Relaxed surfaces of Zr5Tc4 (I-43m)

Miller indices refer to the conventional cell with roughly a = 13.3 Å. A slab's termination, or an adsorbate's site, needn't be the most stable one. Unless it was free, the lattice is the bulk crystal's, which may come from another functional.

A (211) slab (56 Tc and 70 Zr atoms), relaxed in r2SCAN with the first 48 atoms held:
126
Lattice="11.4359 0 0 0 18.6748 0 0 0 25.639" pbc="T T F"
Tc 4.74 2.272 11.58
Tc 10.432 2.317 11.606
Zr 1.906 7.003 11.616
Tc 4.778 7.015 11.634
Zr 7.655 7.015 11.55
Tc 10.491 7.02 11.564
Zr 1.906 11.672 11.616
Tc 4.778 11.66 11.634
Zr 7.655 11.66 11.55
Tc 10.491 11.655 11.564
Tc 4.74 16.403 11.58
Tc 10.432 16.358 11.606
Zr 7.635 2.397 11.652
Zr 1.754 2.521 11.724
Zr 1.754 16.154 11.724
Zr 7.635 16.278 11.652
Zr 3.112 0 12.247
Zr 5.566 9.337 12.748
Zr 11.364 0 12.95
Zr 0.011 9.337 12.891
Tc 8.554 0 12.952
Zr 0 4.669 12.964
Tc 2.895 4.705 12.984
Zr 5.748 4.743 13.007
Tc 8.574 4.691 12.976
Tc 2.808 9.337 12.983
Tc 8.552 9.337 13.035
Zr 5.748 13.932 13.007
Zr 0 14.006 12.964
Tc 2.895 13.97 12.984
Tc 8.574 13.984 12.976
Zr 5.87 0 13.179
Zr 9.682 6.816 14.204
Zr 9.682 11.858 14.204
Tc 0.966 2.325 14.292
Zr 9.53 2.334 14.311
Zr 3.843 2.397 14.334
Tc 6.679 2.388 14.322
Tc 0.93 7.013 14.317
Zr 3.74 7.015 14.318
Tc 0.93 11.662 14.317
Zr 3.74 11.66 14.318
Zr 3.843 16.278 14.334
Tc 6.679 16.287 14.322
Zr 9.53 16.34 14.311
Tc 0.966 16.35 14.292
Zr 6.924 7.624 14.67
Zr 6.924 11.051 14.67
Zr 7.73 0 7.555
Zr 7.689 4.802 7.722
Zr 2.1 9.337 7.71
Zr 7.689 13.873 7.722
Tc 10.01 0 7.833
Tc 4.897 4.728 7.831
Zr 1.844 4.821 7.78
Tc 4.6 9.337 7.817
Zr 7.594 9.337 7.782
Zr 1.844 13.854 7.78
Tc 4.897 13.947 7.831
Tc 4.729 0 7.899
Tc 10.656 4.675 7.875
Tc 10.656 13.999 7.875
Zr 5.888 2.565 8.779
Zr 5.888 16.109 8.779
Tc 8.557 2.373 8.917
Tc 2.792 6.983 8.931
Tc 8.506 7.049 8.95
Zr 11.382 7.016 8.925
Tc 8.506 11.626 8.95
Tc 2.792 11.692 8.931
Zr 11.382 11.659 8.925
Tc 8.557 16.302 8.917
Zr 11.296 2.318 9
Zr 5.656 6.993 8.953
Zr 5.656 11.682 8.953
Zr 11.296 16.357 9
Zr 3.119 1.589 9.202
Zr 3.119 17.085 9.202
Zr 5.875 0 10.231
Tc 0.986 9.337 10.157
Tc 6.683 9.337 10.208
Zr 9.539 9.337 10.224
Tc 1.022 0 10.304
Zr 9.374 0 10.341
Tc 0.972 4.689 10.289
Zr 3.86 4.675 10.307
Tc 6.719 4.71 10.301
Zr 9.559 4.689 10.299
Zr 3.78 9.337 10.275
Tc 0.972 13.986 10.289
Zr 3.86 13.999 10.307
Tc 6.719 13.965 10.301
Zr 9.559 13.985 10.299
Zr 1.96 0 15.582
Zr 7.654 0 15.594
Tc 10.553 0 15.639
Zr 1.978 4.644 15.638
Zr 1.798 9.337 15.579
Zr 1.978 14.031 15.638
Tc 4.795 0 15.661
Zr 7.684 4.641 15.678
Tc 10.577 4.645 15.664
Tc 4.827 4.686 15.663
Zr 9.667 9.337 15.735
Tc 4.827 13.989 15.663
Zr 7.684 14.034 15.678
Tc 10.577 14.03 15.664
Tc 4.817 9.337 15.886
Tc 2.924 2.323 16.721
Tc 8.462 7.112 16.727
Tc 8.462 11.563 16.727
Tc 2.924 16.351 16.721
Tc 2.783 7.156 16.775
Tc 2.783 11.519 16.775
Tc 8.7 2.196 16.899
Zr 0.095 2.334 16.871
Zr 5.784 2.273 16.872
Zr 0.07 6.797 16.897
Zr 0.07 11.878 16.897
Zr 0.095 16.341 16.871
Zr 5.784 16.402 16.872
Tc 8.7 16.479 16.899
Zr 5.371 6.633 17.155
Zr 5.371 12.042 17.155
Zr 6.951 9.337 17.396
Zr 9.351 0 18.016

A (310) slab (84 Tc and 105 Zr atoms), relaxed in r2SCAN with the first 77 atoms held:
189
Lattice="13.2051 0 0 -6.6025 20.8791 0 0 0 27.6227" pbc="T T F"
Zr -0.053 4.13 11.746
Zr 3.249 4.242 11.69
Zr 6.55 4.221 11.701
Tc 1.607 9.368 11.668
Tc 8.276 9.39 11.713
Zr -3.301 14.615 11.723
Zr 0 14.615 11.723
Zr 3.301 14.615 11.723
Zr 6.603 14.615 11.723
Tc -4.93 19.841 11.734
Tc 4.965 19.811 11.676
Zr 9.851 4.109 11.757
Tc 4.965 9.419 11.771
Tc 1.607 19.863 11.779
Zr -1.212 20.113 12.279
Tc 1.637 2.136 12.744
Tc 8.291 12.496 12.743
Zr 0 17.497 12.684
Zr 3.337 17.73 12.706
Tc 4.996 2.032 12.795
Tc 11.532 2.077 12.773
Zr 9.868 7.246 12.785
Zr 3.337 7.347 12.818
Zr 6.603 7.308 12.767
Tc -1.642 12.509 12.752
Tc 1.688 12.528 12.807
Tc 4.961 12.529 12.791
Zr -3.337 17.696 12.806
Zr 6.603 17.747 12.767
Zr 7.814 1.533 13.045
Zr 0 7.224 13.018
Zr -3.249 10.406 13.745
Zr 0 0 13.811
Zr 3.037 0 13.811
Zr 10.168 0 13.811
Tc 1.642 5.235 13.793
Tc 4.914 5.244 13.78
Tc 8.245 5.196 13.812
Tc 11.517 5.18 13.812
Zr 6.656 10.417 13.766
Tc -1.688 15.635 13.843
Tc 8.245 15.644 13.83
Tc 1.642 15.683 13.81
Tc 4.914 15.699 13.811
Zr 0.053 10.462 13.857
Zr 3.354 10.473 13.878
Zr 6.603 13.655 14.605
Zr 1.212 19.346 14.578
Zr 3.265 3.183 14.816
Tc -1.642 8.351 14.831
Tc 8.291 8.351 14.815
Zr -3.265 13.533 14.804
Zr 3.265 13.633 14.838
Tc -1.607 18.847 14.828
Tc 4.93 18.802 14.85
Zr 0 3.132 14.855
Zr 9.94 3.149 14.917
Zr 6.603 3.382 14.939
Tc 1.688 8.383 14.88
Tc 4.961 8.37 14.871
Zr 0 13.571 14.855
Tc -4.965 18.744 14.879
Zr 5.391 0.766 15.344
Tc 8.209 1.016 15.844
Tc 1.673 1.039 15.888
Tc 11.568 1.068 15.947
Zr 0 6.264 15.899
Zr 3.301 6.264 15.899
Zr 6.603 6.264 15.899
Zr 9.904 6.264 15.899
Tc -1.637 11.46 15.852
Tc 1.673 11.489 15.91
Zr -3.354 16.637 15.933
Zr -0.053 16.658 15.922
Zr 6.55 16.749 15.876
Zr 3.249 16.77 15.866
Tc 8.209 11.511 15.955
Zr 6.616 1.865 7.629
Zr 0.005 1.633 7.686
Zr 3.286 1.947 7.735
Zr 9.928 1.951 7.72
Tc 4.978 7.193 7.807
Tc 8.24 7.187 7.808
Tc 1.571 7.346 7.86
Zr -1.083 7.675 8.148
Zr -0.055 4.804 8.446
Tc 7.609 11.453 8.479
Tc 8.323 0.052 8.615
Zr 6.57 5.248 8.584
Zr 3.359 5.262 8.575
Tc 5.284 11.2 8.618
Tc 11.502 0.024 8.677
Tc 1.744 0.062 8.728
Tc 4.985 0.111 8.675
Zr 9.789 5.238 8.658
Zr 3.325 15.446 8.697
Zr -3.291 15.533 8.73
Zr 0.007 15.473 8.727
Zr 6.606 15.487 8.697
Zr 1.06 9.782 8.811
Tc -1.468 10.282 8.802
Zr 6.606 8.367 9.549
Tc 11.52 3.033 9.598
Tc 1.606 3.103 9.567
Tc 4.893 3.135 9.56
Tc 8.226 3.051 9.566
Zr 9.621 8.347 9.558
Zr 3.598 8.401 9.597
Tc 5.004 13.443 9.585
Tc 8.147 13.494 9.631
Zr 0.081 18.809 9.577
Zr 3.359 18.792 9.604
Tc -1.714 13.708 9.672
Tc 1.725 13.673 9.697
Zr 6.645 18.844 9.657
Zr -3.268 18.856 9.727
Zr 1.194 6.8 10.353
Zr 6.59 1.126 10.505
Tc -1.632 6.227 10.519
Tc -4.926 16.681 10.548
Tc 1.677 16.724 10.54
Tc 4.966 16.658 10.522
Zr -3.326 11.535 10.62
Tc -1.636 16.746 10.587
Zr 9.925 1.015 10.699
Zr 3.276 1.114 10.743
Tc 8.23 6.196 10.681
Tc 4.921 6.256 10.67
Zr 0.024 11.77 10.731
Zr 0 1.03 10.754
Zr 3.309 11.509 10.758
Zr 6.598 11.449 10.908
Zr -1.218 9.118 11.135
Zr 5.418 11.814 16.513
Zr 6.648 9.198 16.818
Zr 9.935 9.427 16.842
Zr 0.004 9.404 16.891
Zr 3.279 9.385 16.896
Tc -1.661 14.631 16.917
Tc 1.654 14.682 16.915
Zr 6.626 19.822 16.901
Zr 3.274 19.861 16.851
Tc 1.671 4.188 17.031
Tc 4.969 4.201 17.036
Zr -3.326 19.779 16.962
Tc 8.281 4.206 17.083
Tc 11.568 4.189 17.067
Tc 4.988 14.676 17.116
Zr 7.791 14.246 17.304
Zr 0.009 19.666 17.377
Zr 3.334 1.995 17.9
Tc -4.976 17.62 17.919
Zr 0.084 1.946 17.97
Zr 6.675 1.996 18.018
Zr 9.947 2.021 18.026
Tc -1.658 7.315 18.044
Tc 1.654 7.299 18.049
Zr -3.038 12.573 17.98
Zr 0.022 12.555 17.992
Tc -1.729 17.607 17.953
Tc 1.777 17.676 17.972
Tc 4.827 17.929 17.991
Tc 4.936 7.309 18.084
Tc 8.252 7.346 18.08
Zr 3.112 12.597 18.098
Tc 4.911 0.124 18.673
Tc -5.001 20.857 18.724
Tc 8.554 0.082 18.799
Tc 5.128 10.421 18.85
Zr 7.788 11.124 18.8
Tc 4.838 20.334 18.788
Zr 0.009 5.248 18.878
Zr 6.603 5.229 18.888
Zr 3.285 5.281 18.899
Zr 9.934 5.296 18.905
Tc -1.674 10.335 18.996
Tc 1.623 10.299 19.002
Zr -3.203 15.713 19.038
Zr 0.008 15.713 18.964
Zr 3.244 15.716 18.973
Zr 6.592 16.373 19.231
Zr 5.673 13.381 19.556
Zr 9.953 8.572 19.84
Tc -1.566 13.728 19.784
Tc 1.6 13.693 19.78
Tc 8.143 13.677 19.793
Zr 6.507 8.375 19.869
Zr -0.005 8.52 19.921
Zr 3.226 8.626 19.924

A (111) slab (84 Tc and 105 Zr atoms), relaxed in r2SCAN with the first 75 atoms held:
189
Lattice="18.6748 0 0 9.3374 16.1728 0 0 0 26.4359" pbc="T T F"
Tc 4.705 0.041 11.312
Tc 13.97 0.041 11.312
Tc 2.388 4.054 11.312
Tc 16.287 4.054 11.312
Tc 14.042 8.107 11.34
Tc 18.675 8.106 11.253
Tc 23.307 8.107 11.34
Tc 7.02 12.078 11.312
Tc 11.655 12.078 11.312
Tc 16.358 12.12 11.253
Tc 20.992 12.12 11.253
Tc 18.675 16.131 11.34
Zr 7.624 4.402 11.558
Zr 11.051 4.402 11.558
Zr 9.337 7.369 11.558
Zr 16.352 9.441 12.185
Zr 20.997 9.441 12.185
Zr 18.675 13.463 12.185
Zr 7.015 1.282 12.288
Zr 11.66 1.282 12.288
Zr 2.397 1.384 12.268
Zr 16.278 1.384 12.268
Zr 4.618 5.434 12.288
Zr 14.057 5.434 12.288
Zr 18.675 5.391 12.257
Zr 6.94 9.457 12.288
Zr 11.735 9.457 12.288
Zr 9.337 13.405 12.268
Zr 14.006 13.477 12.257
Zr 23.343 13.477 12.257
Tc 4.691 2.708 13.207
Tc 13.984 2.708 13.207
Tc 18.675 2.684 13.187
Tc 9.337 2.767 13.185
Tc 7.065 6.703 13.185
Tc 11.61 6.703 13.185
Tc 16.353 6.757 13.223
Tc 20.997 6.757 13.223
Tc 9.337 10.757 13.207
Tc 14.028 10.783 13.223
Tc 23.322 10.783 13.223
Tc 11.662 14.831 13.187
Tc 16.35 14.805 13.223
Tc 20.999 14.805 13.223
Tc 25.688 14.831 13.187
Tc 18.675 10.782 13.286
Zr 18.675 7.871 14.011
Zr 16.154 12.237 14.011
Zr 21.196 12.237 14.011
Zr 0 0 14.072
Zr 4.669 0 14.163
Zr 14.006 0 14.163
Zr 2.334 4.043 14.163
Zr 16.34 4.043 14.163
Zr 14.081 8.129 14.194
Zr 23.269 8.129 14.194
Zr 7.003 12.13 14.163
Zr 11.672 12.13 14.163
Zr 18.675 16.087 14.194
Zr 6.816 3.935 14.316
Zr 11.858 3.935 14.316
Zr 9.337 8.302 14.316
Zr 9.337 5.391 14.356
Tc 2.317 1.338 15.065
Tc 7.02 1.296 15.124
Tc 11.655 1.296 15.124
Tc 16.358 1.338 15.065
Tc 4.633 5.432 15.124
Tc 14.042 5.432 15.124
Tc 6.95 9.445 15.124
Tc 11.725 9.445 15.124
Tc 9.337 13.497 15.065
Tc 18.675 5.349 15.152
Tc 13.97 13.498 15.152
Tc 23.38 13.498 15.152
Zr 19.16 1.646 7.718
Zr 10.52 14.929 7.718
Zr 26.344 15.771 7.718
Tc 15.877 6.516 7.913
Tc 23.768 10.492 7.913
Tc 16.379 15.338 7.913
Tc 5.255 2.587 7.971
Tc 13.807 3.257 7.971
Tc 8.95 10.329 7.971
Zr 11.47 4.015 8.385
Zr 7.08 4.233 8.385
Zr 9.463 7.926 8.385
Zr 16.541 3.95 8.511
Zr 23.035 8.051 8.452
Zr 14.13 8.371 8.452
Zr 25.658 12.349 8.511
Zr 18.86 15.923 8.452
Zr 13.826 16.046 8.511
Zr 13.833 0.072 8.621
Zr 2.484 4.157 8.621
Zr 18.672 8.05 8.578
Zr 11.696 11.943 8.621
Zr 21.042 12.145 8.578
Zr 16.31 12.15 8.578
Tc 6.875 1.241 9.127
Tc 14.163 5.333 9.127
Tc 6.975 9.599 9.127
Tc 16.301 1.276 9.426
Tc 2.292 1.417 9.426
Tc 18.7 5.405 9.449
Tc 16.362 9.434 9.437
Tc 20.999 9.453 9.437
Tc 14.005 13.449 9.449
Tc 9.419 13.479 9.426
Tc 18.664 13.459 9.437
Tc 23.319 13.492 9.449
Tc 11.678 1.402 9.474
Tc 4.712 5.359 9.474
Tc 11.622 9.412 9.474
Tc 9.337 5.391 9.628
Zr 9.295 2.354 10.133
Zr 6.729 6.946 10.133
Zr 11.988 6.872 10.133
Zr 18.675 10.782 10.291
Zr 16.351 6.745 10.421
Zr 20.973 6.751 10.411
Zr 14.035 10.807 10.411
Zr 23.332 10.788 10.421
Zr 16.341 14.812 10.421
Zr 21.017 14.788 10.411
Zr 0 0 10.494
Zr 4.768 2.738 10.475
Zr 13.919 2.76 10.475
Zr 18.706 2.894 10.47
Zr 9.325 10.675 10.475
Zr 11.828 14.699 10.47
Zr 25.49 14.753 10.47
Zr 16.965 9.78 15.505
Zr 20.397 9.802 15.505
Zr 18.662 12.763 15.505
Zr 9.346 2.648 15.987
Zr 18.677 2.66 15.972
Zr 21.003 6.703 16.035
Zr 6.958 6.755 15.987
Zr 11.709 6.77 15.987
Zr 13.978 10.805 16.035
Zr 11.64 14.841 15.972
Zr 21.043 14.838 16.035
Zr 25.707 14.845 15.972
Zr 4.615 2.671 16.088
Zr 14.054 2.661 16.088
Zr 16.358 6.669 16.062
Zr 9.343 10.841 16.088
Zr 23.395 10.832 16.062
Zr 16.272 14.845 16.062
Tc 0 0 16.846
Tc 4.619 0.043 16.91
Tc 16.328 3.979 16.91
Tc 7.065 12.151 16.91
Tc 14.023 0.007 16.96
Tc 2.332 4.025 16.96
Tc 7.038 4.058 17.003
Tc 11.642 4.066 17.003
Tc 9.333 8.049 17.003
Tc 14.029 8.087 16.999
Tc 23.332 8.106 16.999
Tc 11.657 12.141 16.96
Tc 18.664 16.153 16.999
Tc 18.747 8.223 17.085
Tc 16.423 11.999 17.085
Tc 20.855 12.123 17.085
Zr 2.285 1.325 17.743
Zr 16.385 1.316 17.743
Zr 9.342 13.532 17.743
Zr 7.079 1.366 17.851
Zr 11.617 1.352 17.881
Zr 18.7 5.194 17.852
Zr 4.7 5.436 17.881
Zr 9.337 5.391 17.867
Zr 13.952 5.447 17.851
Zr 6.981 9.359 17.851
Zr 11.695 9.384 17.881
Zr 13.823 13.554 17.852
Zr 23.501 13.598 17.852
Zr 18.675 10.782 18.112
Zr 16.04 8.976 18.313
Zr 21.556 9.403 18.313
Zr 18.428 13.966 18.313
Tc 9.361 2.691 18.481
Tc 6.988 6.721 18.481
Tc 11.664 6.761 18.481
Tc 20.452 7.045 18.502
Tc 14.55 11.111 18.502
Tc 21.023 14.189 18.502

A (310) slab (84 Tc and 105 Zr atoms), relaxed in r2SCAN with the first 92 atoms held:
189
Lattice="13.2051 0 0 -6.6025 20.8791 0 0 0 28.659" pbc="T T F"
Zr 0 1.044 11.716
Zr 9.94 1.005 11.665
Zr 3.265 1.106 11.698
Tc 8.24 6.216 11.74
Tc -1.607 6.319 11.688
Tc 4.93 6.275 11.71
Zr -3.337 11.534 11.677
Zr 6.603 11.483 11.716
Tc -4.914 16.735 11.74
Tc -1.642 16.722 11.731
Tc 1.688 16.702 11.676
Tc 4.961 16.702 11.692
Zr 3.337 11.501 11.777
Zr 0 11.734 11.799
Zr -1.212 9.118 12.204
Zr 3.249 4.242 12.726
Zr 6.55 4.221 12.737
Tc 1.607 9.368 12.704
Tc 8.276 9.39 12.749
Tc 4.965 19.811 12.712
Zr -0.053 4.13 12.782
Zr 9.851 4.109 12.793
Tc 4.965 9.419 12.807
Zr -3.301 14.615 12.76
Zr 0 14.615 12.76
Zr 3.301 14.615 12.76
Zr 6.603 14.615 12.76
Tc -4.93 19.841 12.771
Tc 1.607 19.863 12.815
Zr -1.212 20.113 13.315
Zr 0 17.497 13.72
Zr 3.337 17.73 13.742
Tc 4.996 2.032 13.831
Tc 1.637 2.136 13.78
Tc 11.532 2.077 13.809
Zr 9.868 7.246 13.821
Zr 6.603 7.308 13.804
Tc -1.642 12.509 13.788
Tc 1.688 12.528 13.844
Tc 4.961 12.529 13.828
Tc 8.291 12.496 13.779
Zr -3.337 17.696 13.843
Zr 6.603 17.747 13.804
Zr 3.337 7.347 13.855
Zr 7.814 1.533 14.081
Zr 0 7.224 14.054
Zr 0 0 14.848
Zr 3.037 0 14.848
Zr 10.168 0 14.848
Tc 1.642 5.235 14.829
Tc 4.914 5.244 14.816
Tc 8.245 5.196 14.849
Tc 11.517 5.18 14.848
Zr -3.249 10.406 14.781
Zr 6.656 10.417 14.802
Tc 1.642 15.683 14.847
Tc 4.914 15.699 14.847
Zr 0.053 10.462 14.893
Zr 3.354 10.473 14.914
Tc -1.688 15.635 14.879
Tc 8.245 15.644 14.866
Zr 6.603 13.655 15.641
Zr 1.212 19.346 15.614
Zr -3.265 13.533 15.841
Zr 0 3.132 15.892
Zr 3.265 3.183 15.853
Tc -1.642 8.351 15.868
Tc 1.688 8.383 15.916
Tc 4.961 8.37 15.907
Tc 8.291 8.351 15.852
Zr 0 13.571 15.892
Zr 3.265 13.633 15.874
Tc -4.965 18.744 15.915
Tc -1.607 18.847 15.864
Tc 4.93 18.802 15.886
Zr 9.94 3.149 15.953
Zr 6.603 3.382 15.975
Zr 5.391 0.766 16.38
Tc 1.673 1.039 16.925
Tc 8.209 1.016 16.88
Zr 0 6.264 16.936
Zr 3.301 6.264 16.936
Zr 6.603 6.264 16.936
Zr 9.904 6.264 16.936
Tc -1.637 11.46 16.888
Tc 1.673 11.489 16.946
Zr 6.55 16.749 16.913
Zr 3.249 16.77 16.902
Tc 11.568 1.068 16.983
Tc 8.209 11.511 16.991
Zr -3.354 16.637 16.969
Zr -0.053 16.658 16.958
Tc 1.66 3.801 7.821
Tc 11.551 3.868 7.852
Zr 0.009 1.91 8.618
Zr 6.613 1.897 8.69
Zr 3.229 2.062 8.673
Zr 9.983 2.059 8.679
Zr -3.328 12.431 8.725
Tc 5.127 7.282 8.849
Tc 8.136 7.316 8.846
Zr 6.494 12.423 8.752
Tc 1.466 7.426 8.858
Zr -1.056 7.732 9.097
Zr -0.029 4.909 9.51
Zr 3.315 5.16 9.531
Zr 9.872 5.156 9.63
Tc 8.252 10.625 9.592
Tc 8.306 0.028 9.679
Tc 5.014 0.1 9.725
Zr 6.584 5.273 9.663
Tc 4.953 20.864 9.72
Zr 1.091 9.851 9.8
Tc 5.016 10.554 9.799
Zr 0.01 15.471 9.771
Zr 3.308 15.497 9.761
Zr 6.579 15.626 9.838
Zr -3.296 15.661 9.832
Tc -4.912 20.871 9.774
Tc -1.603 10.34 9.906
Tc 8.21 3.075 10.586
Tc 4.928 3.151 10.588
Zr 9.677 8.312 10.625
Zr 3.576 8.385 10.625
Tc -1.766 13.622 10.613
Tc 4.986 13.6 10.649
Tc 8.228 13.59 10.575
Zr 0.094 18.814 10.629
Zr 3.378 18.821 10.644
Tc 1.639 3.097 10.699
Tc 11.509 3.063 10.72
Zr 6.626 8.375 10.708
Tc 1.677 13.709 10.731
Zr 6.653 18.878 10.72
Zr -3.274 18.909 10.785
Zr 1.178 6.861 11.402
Zr 6.596 1.126 11.544
Zr 5.404 11.805 17.532
Zr 6.631 9.146 17.936
Zr 0.011 9.411 17.919
Zr 3.28 9.4 17.948
Tc 1.629 14.697 17.943
Zr 6.59 19.755 17.927
Zr 9.941 9.375 17.955
Tc -1.67 14.625 17.961
Zr -3.312 19.775 17.998
Tc 1.656 4.174 18.061
Tc 4.97 4.226 18.063
Tc 8.281 4.211 18.085
Tc 11.568 4.182 18.092
Tc 4.965 14.676 18.116
Zr 3.331 19.884 18.059
Zr 7.797 14.157 18.312
Zr 0.012 19.708 18.364
Zr 0.036 2.123 18.844
Zr 3.41 2.012 18.85
Tc -4.971 17.572 18.918
Tc 4.854 17.72 18.927
Zr 9.892 2.085 19.027
Tc 8.285 7.212 18.972
Tc -1.61 7.31 19.034
Zr -3.041 12.503 19.02
Zr 0.012 12.572 19.03
Tc -1.743 17.628 18.983
Tc 1.7 17.71 18.971
Zr 6.656 2.099 19.055
Tc 1.636 7.328 19.097
Tc 4.845 7.305 19.08
Zr 3.06 12.602 19.096
Tc 4.894 0.192 19.639
Tc 8.378 0.219 19.763
Tc 5.012 10.603 19.774
Zr -0.013 5.305 19.905
Zr 3.319 5.296 19.925
Tc -1.564 10.374 19.892
Zr 7.672 11.124 19.889
Zr 9.912 5.435 19.969
Zr 6.616 5.48 19.963
Zr -0.01 15.729 20.021
Zr 3.205 15.73 19.971
Tc 1.631 10.281 20.064
Zr -3.203 15.64 20.064
Zr 6.54 16.247 20.166
Zr 5.558 13.33 20.533
Tc 8.144 13.569 20.787
Tc -1.586 13.744 20.828
Tc 1.568 13.781 20.832
Zr -0.103 8.503 20.914
Zr 3.272 8.53 20.928

A (100) slab (56 Tc and 70 Zr atoms), relaxed in r2SCAN:
126
Lattice="13.2051 0 0 0 13.2051 0 0 0 28.2051" pbc="T T F"
Zr 6.603 6.603 7.744
Zr 6.603 0 7.791
Zr 6.41 3.3 7.756
Zr 9.806 3.371 7.798
Zr 3.254 6.496 7.759
Zr 9.951 6.709 7.759
Zr 3.399 9.834 7.798
Zr 6.795 9.905 7.756
Tc 11.37 4.972 9.13
Tc 1.836 8.233 9.13
Tc 5.096 1.61 9.192
Tc 8.202 1.774 9.188
Tc 4.973 5.006 9.175
Tc 8.239 4.969 9.167
Tc 4.967 8.236 9.167
Tc 8.232 8.199 9.175
Tc 5.004 11.431 9.188
Tc 8.109 11.595 9.192
Tc 1.541 1.569 9.345
Tc 1.77 4.97 9.268
Tc 11.435 8.235 9.268
Tc 11.664 11.636 9.345
Zr 12.091 1.089 9.495
Zr 1.114 12.116 9.495
Zr 9.635 0.062 10.745
Zr 3.334 3.312 10.728
Zr 13.171 3.574 10.692
Zr 0 6.603 10.653
Zr 0.034 9.631 10.692
Zr 9.871 9.893 10.728
Zr 3.57 13.143 10.745
Zr 6.603 0 10.927
Zr 6.593 3.315 10.931
Zr 9.867 3.337 10.89
Zr 3.318 6.585 10.895
Zr 6.603 6.603 10.871
Zr 9.887 6.62 10.895
Zr 3.338 9.868 10.89
Zr 6.612 9.89 10.931
Zr 1.208 1.212 11.918
Zr 11.997 11.993 11.918
Tc 11.577 1.627 12.336
Tc 1.628 11.578 12.336
Tc 1.638 4.923 12.405
Tc 11.567 8.282 12.405
Tc 4.915 1.629 12.467
Tc 8.231 1.696 12.534
Tc 4.91 4.895 12.496
Tc 8.228 4.98 12.539
Tc 11.516 4.976 12.454
Tc 1.689 8.229 12.454
Tc 4.977 8.225 12.539
Tc 8.295 8.31 12.496
Tc 4.974 11.509 12.534
Tc 8.29 11.576 12.467
Zr 6.603 6.603 13.929
Zr 3.236 3.232 14.028
Zr 13.141 3.342 14.038
Zr 0 6.603 14.005
Zr 0.064 9.863 14.038
Zr 9.969 9.973 14.028
Zr 9.872 0.073 14.086
Zr 3.269 6.529 14.119
Zr 9.936 6.676 14.119
Zr 3.333 13.132 14.086
Zr 6.603 0 14.2
Zr 6.539 3.261 14.167
Zr 9.839 3.37 14.177
Zr 3.366 9.835 14.177
Zr 6.666 9.944 14.167
Zr 0 0 14.276
Tc 1.625 1.623 15.667
Tc 11.512 1.707 15.709
Tc 1.629 4.907 15.671
Tc 11.518 4.974 15.738
Tc 1.687 8.231 15.738
Tc 11.576 8.298 15.671
Tc 1.693 11.498 15.709
Tc 11.58 11.582 15.667
Tc 4.913 1.626 15.751
Tc 8.241 1.679 15.8
Tc 4.964 11.526 15.8
Tc 8.292 11.579 15.751
Tc 4.975 4.975 15.869
Tc 8.23 8.23 15.869
Zr 7.81 5.39 16.287
Zr 5.395 7.815 16.287
Zr 0 0 17.334
Zr 9.921 0.017 17.31
Zr 3.265 3.266 17.315
Zr 13.195 3.287 17.274
Zr 0 6.603 17.278
Zr 0.01 9.918 17.274
Zr 9.94 9.939 17.315
Zr 3.284 13.188 17.31
Zr 6.568 3.028 17.513
Zr 9.937 3.29 17.477
Zr 3.033 6.541 17.46
Zr 10.172 6.664 17.46
Zr 3.268 9.915 17.477
Zr 6.637 10.177 17.513
Zr 6.603 0 17.552
Zr 5.488 5.514 18.71
Zr 7.717 7.691 18.71
Tc 8.373 1.632 18.937
Tc 8.144 5.033 18.86
Tc 5.061 8.172 18.86
Tc 4.832 11.573 18.937
Tc 1.636 1.634 19.038
Tc 11.575 1.596 19.031
Tc 1.599 4.828 19.017
Tc 11.699 4.992 19.013
Tc 1.506 8.213 19.013
Tc 11.606 8.377 19.017
Tc 1.63 11.609 19.031
Tc 11.569 11.571 19.038
Tc 4.767 1.63 19.075
Tc 8.438 11.575 19.075
Zr 9.857 0.106 20.446
Zr 3.203 3.232 20.407
Zr 13.012 3.302 20.449
Zr 0 6.603 20.414
Zr 0.193 9.903 20.449
Zr 10.002 9.973 20.407
Zr 3.348 13.099 20.446
Zr 0 0 20.461
